Relaxed point defects in InP (F-43m)

Each is one defect in a periodic cell, named by the atoms that it adds and removes. Nearby atoms may have rearranged, and its site needn't be the most stable one. Unless it was free, the lattice is the bulk crystal's, which may come from another functional.

In in place of one P atom (In28P26, charge -1, atomic moments summing to 0.6 μB), loosely relaxed in r2SCAN+rVV10:
54
Lattice="-8.8288 0 8.8288 0 8.8288 8.8288 -8.8288 8.8288 0" pbc="T T T"
In -2.959 5.899 2.941
In -11.744 8.828 2.932
In -5.873 8.768 2.966
P -4.411 4.403 4.412
P -7.364 7.312 4.435
P -10.287 10.318 4.408
In -2.943 2.939 5.882
In -5.882 5.898 5.865
In -0.009 5.896 5.896
In -14.718 8.826 5.905
In -8.819 8.826 5.867
P -7.379 4.471 7.304
P -10.31 7.374 7.346
P -4.409 7.344 7.35
P -13.246 10.316 7.365
P -7.354 10.292 7.355
P -10.3 13.228 7.355
In -5.821 3.14 8.767
In -8.839 5.906 8.816
In -2.928 5.896 8.819
In -11.79 8.826 8.838
In -5.877 8.823 8.822
In -8.826 11.769 8.832
In -8.851 17.58 8.787
P -10.346 4.466 10.279
P -13.224 7.319 10.298
P -7.352 7.354 10.302
In -16.196 10.347 10.285
P -10.301 10.29 10.303
P -4.406 10.291 10.301
P -7.353 13.237 10.299
P -13.186 13.299 10.33
P -10.319 16.14 10.299
In -8.876 3.139 11.84
In -8.833 8.821 11.779
In -11.791 11.747 11.789
In -5.886 11.768 11.769
In -14.695 14.742 11.788
In -8.842 14.702 11.782
P -10.307 7.346 13.246
P -7.354 10.289 13.249
P -13.231 10.257 13.253
P -10.3 13.21 13.254
P -16.15 13.302 13.302
P -13.217 16.207 13.259
In -11.777 8.845 14.71
In -14.695 11.748 14.696
In -8.838 11.744 14.741
In -11.766 14.698 14.717
P -10.313 10.25 16.167
P -13.228 13.21 16.185
P -16.177 16.133 16.155
In -11.74 11.743 17.645
In -14.697 14.704 17.643
